Relaxed structures from a DFT study of an O vacancy near the interface of Al2O3 on Si(001)

They can include metastable forms and reference structures, such as a clean host or a free molecule. Learned potentials proposed many of the starting structures, and made any amorphous part.

A periodic cell (Al54H4O92Si104, charge +2), relaxed in r2SCAN:
254
Lattice="10.8885 0 0 0 10.8885 0 0.0498 0.3116 31.9149" pbc="T T T"
O 4.034 7.128 0.081
Si 0.276 5.368 0.447
Si 5.961 10.514 0.399
Si 8.362 2.605 0.51
Si 5.112 5.971 0.533
Si 2.644 3.226 0.627
Si 7.703 8.832 0.555
Si 10.676 0.41 0.656
Si 3.054 8.303 0.678
Si 6.841 1.383 1.797
Si 9.616 4.181 1.799
Si 1.399 7.006 1.771
Si 6.816 7.04 1.798
Si 1.431 1.595 1.859
Si 9.449 9.712 1.866
Si 4.101 4.401 1.98
Si 4.324 9.73 1.955
Si 5.504 2.871 3.125
Si 8.237 5.63 3.086
Si 0.012 8.335 3.135
Si 2.843 0.209 3.169
Si 8.175 0.172 3.313
Si 0.029 2.882 3.271
Si 2.684 5.691 3.297
Si 5.547 8.317 3.335
Si 6.873 4.257 4.479
Si 9.557 6.976 4.53
Si 1.414 9.714 4.485
Si 9.564 1.53 4.624
Si 4.147 1.568 4.566
Si 1.374 4.27 4.621
Si 4.107 7 4.628
Si 6.872 9.678 4.684
Si 0.065 0.151 5.918
Si 2.768 2.9 5.944
Si 8.195 2.922 5.932
Si 5.499 5.591 5.9
Si 2.741 8.377 5.936
Si 5.476 0.187 5.966
Si 0.011 5.634 5.952
Si 8.242 8.308 5.982
Si 1.405 1.517 7.294
Si 6.851 1.549 7.308
Si 4.141 4.254 7.282
Si 9.55 4.264 7.312
Si 6.843 6.946 7.298
Si 1.398 6.995 7.296
Si 4.104 9.709 7.314
Si 9.609 9.69 7.301
Si 2.778 5.615 8.648
Si 2.743 0.161 8.691
Si 8.231 0.167 8.657
Si 0.027 2.876 8.663
Si 5.479 2.904 8.671
Si 8.196 5.609 8.694
Si 0.053 8.344 8.687
Si 5.478 8.323 8.662
Si 4.12 1.528 10.004
Si 1.403 4.247 9.991
Si 6.844 4.24 10.045
Si 4.132 6.954 10.038
Si 9.564 6.995 10.021
Si 6.867 9.684 10.003
Si 9.566 1.517 10.058
Si 1.392 9.688 10.069
Si 5.516 0.186 11.349
Si 2.74 2.864 11.372
Si 8.174 2.867 11.432
Si 0.039 5.618 11.353
Si 5.521 5.617 11.437
Si 2.759 8.301 11.414
Si 8.208 8.334 11.426
Si 0.019 0.146 11.463
Si 4.152 4.179 12.688
Si 9.541 4.294 12.695
Si 4.183 9.692 12.656
Si 1.398 1.524 12.782
Si 6.821 1.491 12.815
Si 1.374 6.934 12.763
Si 6.9 6.967 12.829
Si 9.516 9.69 12.84
Si 2.801 5.517 14.031
Si 10.836 2.937 14.067
Si 5.524 8.423 14.11
Si 2.848 10.993 14.057
Si 5.437 2.862 14.18
Si 8.266 5.571 14.231
Si 10.873 8.268 14.173
Si 8.138 0.151 14.277
Si 4.155 6.958 15.253
Si 1.441 4.161 15.38
Si 1.432 9.674 15.355
Si 9.487 1.65 15.516
Si 6.823 4.194 15.53
Si 4.089 1.462 15.556
Si 9.597 6.928 15.679
Si 6.763 9.686 15.709
Si 0.426 0.57 16.445
Si 2.144 2.244 16.614
Si 2.676 8.136 16.636
Si 5.675 5.894 16.676
Si 0.52 5.782 16.8
Si 7.971 8.094 17.045
Si 5.58 0.428 17.123
Si 7.937 2.721 17.069
O 1.567 7.012 17.114
O 6.84 6.912 17.256
O 6.949 1.38 17.505
H 0.075 0.23 17.845
H 4.898 5.343 17.801
O 3.61 8.693 17.806
O 0.455 5.018 18.233
O 2.231 2.315 18.259
O 8.519 8.744 18.398
O 8.263 3.356 18.483
O 5.177 0.36 18.736
Al 1.091 3.595 19.292
O 1.494 10.004 19.271
Al 1.627 0.822 19.357
Al 7.022 0.868 19.447
Al 3.752 8.23 19.477
O 8.777 0.591 19.603
O 0.333 2.024 19.644
O 2.529 4.641 19.613
O 5.448 7.58 19.616
O 5.434 4.663 19.847
Al 1.182 6.01 19.827
O 7.913 5.606 19.885
O 2.254 7.448 19.988
Al 8.632 9.618 19.954
Al 6.251 6.127 20.11
O 10.697 7.159 20.125
Al 7.606 3.767 20.183
O 6.573 2.272 20.342
O 6.886 10.14 20.306
Al 0.859 8.753 20.365
O 2.919 1.022 20.542
Al 4.457 11.061 20.451
Al 9.832 1.591 20.624
Al 3.924 4.392 20.621
O 0.318 4.619 20.619
Al 9.109 6.627 20.74
O 4.291 9.366 20.716
O 10.165 9.588 20.795
Al 6.031 8.68 21.01
O 8.052 8.096 21.103
O 9.057 3.111 21.157
O 4.167 3.008 21.676
O 6.079 6.585 21.843
O 5.229 0.704 21.961
O 10.666 0.886 21.99
O 3.4 5.465 22.033
Al 2.9 1.826 22.134
Al 5.863 2.473 22.123
O 6.931 4.034 22.097
O 1.379 9.17 22.111
Al 10.411 4.426 22.168
O 9.078 5.672 22.249
O 1.582 3.006 22.41
Al 10.635 9.995 22.516
Al 4.627 6.436 22.826
O 6.225 9.114 22.769
O 7.368 1.642 22.939
Al 8.19 8.431 22.926
Al 8.331 3.089 23.008
Al 2.168 4.576 22.992
Al 6.659 10.905 22.973
O 0.718 5.554 23.077
Al 7.21 5.543 23.164
O 9.986 8.273 23.156
O 3.981 7.967 23.287
O 8.345 10.203 23.281
O 2.306 0.729 23.356
O 10.081 3.123 23.419
Al 2.43 8.798 23.441
Al 0.44 1.749 23.472
Al 10.919 6.983 23.939
O 5.312 2.693 24.046
O 7.641 7.125 23.983
O 5.465 5.524 24.062
O 10.729 10.805 24.204
O 7.99 4.322 24.346
Al 4.99 9.134 24.348
O 2.995 4.079 24.438
O 5.72 10.792 24.548
O 1.466 7.84 24.581
Al 4.719 4.152 24.779
O 3.221 9.661 24.88
Al 9.144 10.48 24.87
Al 2.214 0.459 25.142
Al 5.155 1.4 25.209
O 1.081 2.023 25.162
O 10.217 6.213 25.352
Al 8.914 5.029 25.638
Al 7.417 7.652 25.675
O 5.719 8.233 25.701
O 8.541 9.037 25.717
O 3.502 1.591 25.822
Al 2.244 3.177 25.857
Al 2.079 8.463 26.189
O 8.639 0.562 26.287
O 1.835 5.026 26.44
O 1.405 10.244 26.426
O 7.724 6.056 26.465
O 6.107 2.01 26.601
O 4.366 4.199 26.612
O 10.021 4.249 26.813
Al 0.304 5.84 26.861
O 3.487 7.372 26.892
Al 3.29 5.628 27.226
O 0.868 7.548 27.207
Al 7.661 1.55 27.395
Al 8.214 9.794 27.376
Al 5.169 8.086 27.467
O 1.785 2.741 27.572
Al 5.029 2.874 27.699
O 7.291 8.286 27.74
Al 0.359 10.856 27.718
Al 10.879 3.232 27.951
O 9.929 9.689 28.009
Al 7.632 6.577 28.17
O 5.672 6.525 28.328
O 4.704 9.512 28.312
O 7.094 10.976 28.283
O 10.531 1.476 28.367
O 9.561 6.785 28.406
Al 10.673 8.129 28.483
O 4.249 1.545 28.65
O 0.59 5.014 28.739
Al 2.485 1.643 28.79
O 1.752 10.939 28.922
O 5.855 3.755 28.953
O 3.361 5.082 29.035
Al 5.417 10.88 29.037
O 7.991 5.237 29.301
Al 7.65 3.495 29.379
Al 5.154 5.299 29.462
Al 9.79 5.362 29.543
O 9.812 3.456 29.576
Al 1.871 4.442 29.808
O 0.613 8.494 29.912
O 1.523 2.653 30.022
Al 10.659 1.945 30.16
Al 1.39 9.922 30.335
O 5.587 11.065 30.778
O 0.283 0.328 31.013
O 7.585 3.185 31.1
O 5.551 5.531 31.1
O 10.354 6.001 31.066
H 8.213 8.739 31.109
H 3.526 2.97 31.446
O 2.606 9.67 31.495
O 1.677 4.701 31.668
O 9.756 1.958 31.872

A periodic cell (Al54H4O92Si104, charge +2), relaxed in r2SCAN:
254
Lattice="10.8885 0 0 0 10.8885 0 0.0498 0.3116 31.9149" pbc="T T T"
O 4.021 7.094 0.055
Si 10.621 0.443 0.5
Si 5.093 5.918 0.5
Si 6.058 10.404 0.459
Si 8.415 2.606 0.591
Si 2.538 3.161 0.581
Si 0.24 5.255 0.557
Si 7.755 8.721 0.623
Si 3.037 8.235 0.729
Si 6.892 1.314 1.816
Si 1.416 1.488 1.809
Si 1.386 6.933 1.808
Si 6.808 6.935 1.814
Si 9.502 9.706 1.831
Si 9.613 4.127 1.935
Si 4.097 4.29 1.898
Si 4.345 9.662 1.965
Si 5.515 2.816 3.107
Si 0.033 8.31 3.143
Si 2.832 0.133 3.159
Si 8.206 5.564 3.159
Si 8.214 0.106 3.33
Si 0.058 2.776 3.298
Si 2.715 5.598 3.275
Si 5.56 8.243 3.349
Si 6.85 4.186 4.524
Si 9.557 6.948 4.542
Si 1.426 9.658 4.518
Si 4.144 1.514 4.551
Si 1.401 4.198 4.626
Si 4.111 6.922 4.633
Si 9.58 1.462 4.664
Si 6.887 9.615 4.693
Si 5.493 5.536 5.931
Si 0.024 5.582 5.939
Si 2.752 8.306 5.946
Si 0.081 0.094 5.954
Si 5.481 0.135 5.956
Si 2.785 2.844 5.958
Si 8.199 2.862 5.954
Si 8.248 8.262 6.01
Si 1.416 1.475 7.324
Si 6.847 1.495 7.329
Si 4.138 4.206 7.317
Si 9.557 4.224 7.321
Si 1.399 6.94 7.315
Si 6.843 6.897 7.327
Si 9.612 9.646 7.337
Si 4.11 9.657 7.321
Si 2.757 0.114 8.7
Si 8.233 0.127 8.68
Si 0.03 2.842 8.675
Si 5.484 2.861 8.687
Si 2.775 5.571 8.67
Si 8.207 5.564 8.705
Si 0.06 8.298 8.702
Si 5.479 8.283 8.677
Si 4.119 1.493 10.028
Si 1.396 4.215 10.024
Si 9.563 6.963 10.046
Si 6.862 9.648 10.03
Si 9.568 1.488 10.087
Si 6.85 4.201 10.067
Si 4.125 6.921 10.068
Si 1.394 9.654 10.091
Si 5.517 0.158 11.36
Si 2.733 2.827 11.381
Si 0.037 5.599 11.37
Si 5.53 5.585 11.437
Si 2.75 8.275 11.433
Si 8.211 8.31 11.436
Si 0.028 0.12 11.48
Si 8.174 2.835 11.454
Si 4.148 4.154 12.693
Si 9.54 4.279 12.72
Si 4.166 9.687 12.679
Si 6.825 1.446 12.849
Si 1.397 1.504 12.823
Si 1.354 6.923 12.801
Si 6.896 6.953 12.845
Si 9.518 9.664 12.869
Si 2.803 5.502 14.005
Si 10.836 2.93 14.078
Si 5.519 8.413 14.09
Si 2.839 10.974 14.095
Si 5.418 2.813 14.162
Si 8.269 5.576 14.232
Si 10.857 8.267 14.219
Si 8.156 11.014 14.31
Si 4.086 7.014 15.241
Si 1.437 4.189 15.381
Si 1.414 9.675 15.428
Si 6.815 4.166 15.482
Si 4.093 1.438 15.611
Si 9.485 1.665 15.562
Si 6.747 9.641 15.74
Si 9.572 6.921 15.757
Si 0.449 0.623 16.47
Si 5.607 5.849 16.519
Si 2.158 2.292 16.604
Si 2.655 8.149 16.689
Si 0.523 5.793 16.794
Si 7.905 2.755 17.05
Si 5.607 0.376 17.141
Si 7.929 8.091 17.112
O 1.57 7.009 17.246
O 6.769 6.797 17.445
O 6.946 1.388 17.528
H 4.835 5.332 17.681
H 0.152 0.363 17.912
O 3.616 8.7 17.857
O 0.451 5.018 18.236
O 2.204 2.382 18.274
O 8.131 3.414 18.484
O 8.336 8.761 18.538
O 5.323 0.249 18.823
Al 6.38 6.247 19.207
Al 1.66 0.873 19.321
Al 1.145 3.655 19.297
O 1.537 10.05 19.327
Al 7.035 0.97 19.421
Al 3.772 8.299 19.534
O 8.787 0.647 19.624
O 2.591 4.742 19.582
O 5.478 7.655 19.643
O 5.592 4.786 19.744
Al 1.195 6.104 19.725
O 0.413 2.077 19.805
O 7.962 5.743 19.771
Al 8.654 9.705 20.047
O 10.699 7.267 20.084
O 2.274 7.515 20.066
Al 7.461 3.904 20.153
O 6.519 2.315 20.361
Al 0.888 8.815 20.403
O 2.989 1.042 20.504
Al 4.041 4.543 20.531
Al 4.518 11.046 20.522
O 0.362 4.735 20.596
Al 9.828 1.677 20.667
Al 9.096 6.741 20.668
O 6.968 10.337 20.704
O 4.355 9.354 20.85
O 10.207 9.694 20.873
O 9.01 3.211 21.106
O 8.106 8.212 21.186
Al 6.074 8.511 21.187
O 4.187 3.118 21.564
O 6.141 6.801 21.946
Al 2.905 1.959 22.017
O 6.883 4.133 22.03
O 3.489 5.547 22.007
O 5.176 0.778 22.083
Al 5.834 2.552 22.112
Al 10.425 4.62 22.11
O 10.518 1.014 22.181
O 9.057 5.805 22.197
O 1.409 9.238 22.163
O 1.627 3.199 22.342
Al 6.879 10.952 22.524
Al 10.691 10.085 22.59
Al 4.69 6.5 22.83
O 7.386 1.721 22.894
Al 8.335 3.204 22.883
O 6.272 9.271 22.93
Al 2.227 4.727 22.958
O 0.767 5.691 23.031
Al 8.314 8.484 22.99
Al 7.197 5.677 23.066
O 2.111 1.007 23.26
O 10.068 8.32 23.281
O 8.513 10.283 23.275
Al 0.518 2.078 23.384
O 10.096 3.353 23.359
O 4.042 7.975 23.379
Al 2.51 8.794 23.422
O 5.197 2.754 23.965
Al 0.09 7.005 24
O 5.5 5.581 24.064
O 7.728 7.224 24.071
O 7.909 4.394 24.225
Al 5.043 9.263 24.338
O 0.042 10.673 24.398
O 2.935 4.227 24.505
O 3.316 9.971 24.518
O 1.563 7.826 24.62
Al 4.719 4.235 24.76
Al 9.242 10.637 24.876
Al 1.978 0.38 24.952
Al 4.881 1.438 25.039
O 5.913 10.893 24.992
O 0.906 2.138 25.227
O 10.274 6.067 25.347
Al 8.814 5.05 25.513
O 3.274 1.544 25.649
Al 7.359 7.755 25.72
O 5.654 8.279 25.722
Al 2.265 3.095 25.862
O 8.351 9.396 25.859
O 8.644 1.135 26.009
Al 1.946 8.229 26.304
Al 6.92 0.663 26.369
O 7.769 6.134 26.449
O 1.562 10.005 26.445
O 5.805 1.995 26.541
O 4.468 4.277 26.546
O 9.699 3.988 26.634
O 1.776 4.766 26.759
Al 0.161 5.531 26.899
O 3.419 7.317 26.864
Al 9.507 2.323 27.168
Al 3.383 5.581 27.175
O 0.705 7.31 27.216
Al 5.115 8.024 27.47
Al 4.743 2.772 27.739
O 7.179 8.19 27.744
Al 8.239 9.566 27.664
Al 0.58 10.664 27.721
O 2.731 2.789 27.768
O 10.771 1.353 27.937
O 9.992 9.652 28.011
O 7.051 10.863 28
Al 7.523 6.482 28.176
O 5.602 6.401 28.263
O 4.7 9.378 28.413
Al 10.669 8.052 28.521
O 0.186 4.992 28.694
O 9.278 7.058 28.692
O 4.374 1.305 28.836
Al 1.74 4.088 28.778
O 8.877 2.476 28.933
O 5.787 3.642 28.936
O 3.274 5.09 28.927
Al 2.611 1.511 29.013
O 1.847 10.834 28.976
Al 5.441 10.746 29.106
O 8.056 5.086 29.18
Al 5.009 5.218 29.447
Al 7.479 3.483 29.571
Al 9.7 5.629 29.648
O 1.261 2.607 29.747
Al 10.469 1.819 29.806
O 0.733 8.408 29.842
Al 1.362 9.86 30.401
O 5.863 10.917 30.774
O 0.124 11.156 30.817
O 5.554 5.546 31.012
H 8.214 8.673 31.137
O 10.222 5.936 31.22
H 3.315 2.881 31.311
O 7.597 3.416 31.261
O 2.525 9.659 31.601
O 9.738 2.022 31.685
O 1.482 4.555 31.884

A periodic cell (Al54H4O92Si104, charge +1, net moment 1 μB), relaxed in r2SCAN:
254
Lattice="10.8885 0 0 0 10.8885 0 0.0498 0.3116 31.9149" pbc="T T T"
O 4.069 7.03 0.012
O 1.438 4.236 0.057
Si 0.22 5.281 0.523
Si 5.146 5.904 0.544
Si 6.035 10.426 0.473
Si 10.69 0.478 0.635
Si 3.066 8.213 0.631
Si 7.769 8.757 0.609
Si 8.42 2.597 0.707
Si 2.55 3.166 0.663
Si 1.408 6.944 1.767
Si 6.851 6.968 1.823
Si 9.527 9.696 1.849
Si 6.894 1.293 1.883
Si 1.44 1.534 1.945
Si 4.124 4.299 1.947
Si 4.329 9.639 1.946
Si 9.629 4.166 1.966
Si 5.538 2.815 3.148
Si 0.066 8.307 3.139
Si 2.861 0.123 3.194
Si 8.224 5.584 3.184
Si 2.734 5.641 3.276
Si 5.557 8.25 3.347
Si 8.242 0.092 3.359
Si 0.063 2.832 3.362
Si 6.868 4.202 4.543
Si 1.439 9.658 4.53
Si 4.168 1.51 4.576
Si 1.431 4.236 4.648
Si 4.126 6.937 4.65
Si 9.589 6.961 4.55
Si 9.589 1.476 4.685
Si 6.902 9.61 4.699
Si 5.506 5.545 5.945
Si 0.096 0.102 5.962
Si 5.508 0.138 5.973
Si 2.803 2.852 5.966
Si 8.212 2.873 5.973
Si 0.047 5.603 5.961
Si 2.768 8.32 5.962
Si 8.269 8.264 6.015
Si 1.431 1.484 7.322
Si 6.865 1.504 7.338
Si 4.155 4.21 7.322
Si 9.579 4.234 7.325
Si 6.865 6.904 7.327
Si 1.417 6.956 7.328
Si 4.129 9.669 7.328
Si 9.626 9.654 7.337
Si 2.772 0.125 8.705
Si 8.25 0.134 8.684
Si 0.05 2.848 8.678
Si 5.499 2.866 8.698
Si 2.792 5.577 8.674
Si 8.224 5.572 8.711
Si 0.073 8.309 8.71
Si 5.501 8.291 8.678
Si 4.135 1.497 10.029
Si 1.415 4.219 10.018
Si 9.579 6.967 10.044
Si 6.879 9.656 10.027
Si 9.582 1.496 10.076
Si 6.864 4.212 10.063
Si 4.148 6.928 10.055
Si 1.409 9.664 10.087
Si 5.533 0.162 11.367
Si 2.755 2.838 11.386
Si 8.19 2.843 11.446
Si 0.054 5.596 11.37
Si 5.542 5.596 11.443
Si 2.776 8.28 11.423
Si 8.222 8.31 11.438
Si 0.037 0.127 11.473
Si 4.167 4.164 12.695
Si 9.549 4.28 12.708
Si 4.191 9.677 12.673
Si 1.407 1.511 12.8
Si 6.834 1.474 12.834
Si 1.388 6.921 12.775
Si 6.909 6.954 12.846
Si 9.523 9.678 12.848
Si 2.821 5.506 14.025
Si 10.843 2.926 14.071
Si 5.535 8.414 14.116
Si 2.858 10.985 14.065
Si 5.45 2.851 14.183
Si 8.277 5.56 14.234
Si 10.881 8.263 14.167
Si 8.149 11.027 14.288
Si 4.159 6.956 15.259
Si 1.442 4.172 15.374
Si 1.431 9.671 15.357
Si 9.491 1.647 15.529
Si 6.833 4.187 15.538
Si 4.091 1.465 15.566
Si 9.597 6.936 15.677
Si 6.76 9.686 15.726
Si 0.442 0.58 16.437
Si 2.145 2.265 16.601
Si 2.674 8.137 16.618
Si 5.688 5.893 16.664
Si 0.516 5.797 16.772
Si 7.974 8.099 17.04
Si 5.574 0.437 17.128
Si 7.948 2.722 17.073
O 1.572 7.014 17.127
O 6.856 6.902 17.271
O 6.948 1.388 17.521
H 0.103 0.268 17.849
H 4.909 5.339 17.787
O 3.597 8.725 17.785
O 0.423 5.039 18.21
O 2.196 2.35 18.252
O 8.528 8.759 18.39
O 8.287 3.361 18.486
O 5.156 0.395 18.747
Al 1.605 0.86 19.323
Al 1.038 3.636 19.277
O 1.509 10.036 19.267
Al 7.003 0.893 19.448
Al 3.737 8.273 19.454
O 8.763 0.621 19.612
O 2.479 4.671 19.617
O 5.438 7.63 19.574
O 0.317 2.056 19.665
O 5.379 4.722 19.835
Al 1.157 6.052 19.793
O 7.905 5.623 19.869
Al 8.633 9.639 19.94
Al 6.24 6.165 20.049
O 2.247 7.481 19.983
O 10.687 7.213 20.099
Al 7.636 3.788 20.18
O 6.568 2.319 20.325
O 6.888 10.153 20.291
Al 0.856 8.793 20.352
Al 4.412 0.213 20.451
O 2.874 1.068 20.543
Al 9.816 1.609 20.639
Al 3.883 4.44 20.61
O 0.246 4.688 20.585
Al 9.12 6.629 20.721
O 4.272 9.4 20.705
O 10.172 9.643 20.783
Al 6.016 8.707 20.985
O 8.077 8.115 21.084
O 9.063 3.136 21.18
O 4.127 3.05 21.664
O 6.081 6.661 21.781
O 5.234 0.745 21.928
O 10.633 0.939 22.027
O 3.388 5.517 22.027
Al 2.789 1.941 22.089
Al 5.842 2.519 22.097
O 6.923 4.078 22.064
O 1.375 9.224 22.1
Al 10.447 4.433 22.18
O 9.081 5.689 22.246
O 1.517 3.162 22.392
Al 10.634 10.043 22.503
O 6.201 9.163 22.745
Al 4.639 6.491 22.766
O 7.357 1.69 22.922
Al 8.198 8.452 22.889
Al 6.66 10.952 22.937
Al 8.319 3.135 23.008
Al 2.169 4.673 23.025
O 0.707 5.623 23.084
Al 7.215 5.588 23.118
O 9.989 8.314 23.159
O 8.348 10.226 23.212
O 2.157 0.916 23.346
O 3.964 7.985 23.266
Al 2.41 8.787 23.415
Al 0.398 1.776 23.549
O 10.062 3.158 23.468
O 5.306 2.767 24.014
O 5.482 5.591 23.987
Al 10.873 7.008 23.971
O 7.637 7.161 23.954
O 10.724 10.84 24.226
O 7.94 4.372 24.332
Al 4.963 9.219 24.272
O 2.989 4.179 24.49
O 5.726 10.864 24.516
O 1.438 7.87 24.582
O 3.199 9.791 24.704
Al 4.765 4.243 24.758
Al 9.119 10.455 24.809
Al 2.195 0.466 25.099
Al 5.138 1.469 25.169
O 1.047 2.051 25.318
O 10.199 6.19 25.375
Al 8.809 5.102 25.647
Al 7.383 7.714 25.641
O 5.696 8.33 25.634
O 3.477 1.599 25.708
O 8.597 9.004 25.672
Al 2.312 3.153 25.873
O 8.429 0.523 26.115
Al 1.956 8.484 26.205
O 1.434 10.26 26.425
O 4.503 4.459 26.532
O 7.641 6.146 26.48
O 5.919 2.124 26.641
O 1.768 4.91 26.629
O 3.441 7.512 26.747
O 9.793 4.337 26.914
Al 0.178 5.795 26.973
Al 3.31 5.778 27.008
Al 7.512 1.582 27.215
O 0.771 7.56 27.194
Al 8.202 9.878 27.297
Al 5.176 8.238 27.4
O 2.777 2.942 27.717
Al 4.775 2.971 27.746
O 7.231 8.404 27.666
Al 0.392 10.939 27.71
O 9.923 9.793 27.918
Al 9.401 2.967 27.958
Al 7.587 6.706 28.192
O 7.11 11.057 28.25
O 10.599 1.591 28.298
O 5.618 6.717 28.335
O 4.695 9.589 28.323
O 9.414 6.92 28.501
Al 10.593 8.202 28.467
Al 1.834 4.246 28.736
O 0.46 5.295 28.741
O 4.45 1.479 28.85
O 3.201 5.411 28.81
Al 2.706 1.611 28.946
O 1.8 11.004 28.909
O 5.533 3.956 29.052
Al 5.51 10.885 29.093
O 7.887 5.39 29.416
Al 4.824 5.593 29.365
O 9.751 3.517 29.648
Al 9.759 5.409 29.616
O 1.605 2.779 29.833
O 0.498 8.65 29.889
Al 10.813 2.141 30.069
Al 6.823 4.307 30.225
Al 1.394 9.991 30.335
O 5.732 10.953 30.837
O 0.398 0.5 30.998
O 5.601 5.516 30.986
H 8.234 8.674 31.145
O 10.222 5.974 31.204
O 2.628 9.58 31.437
H 3.397 2.851 31.487
O 7.493 3.391 31.451
O 9.748 2.015 31.905
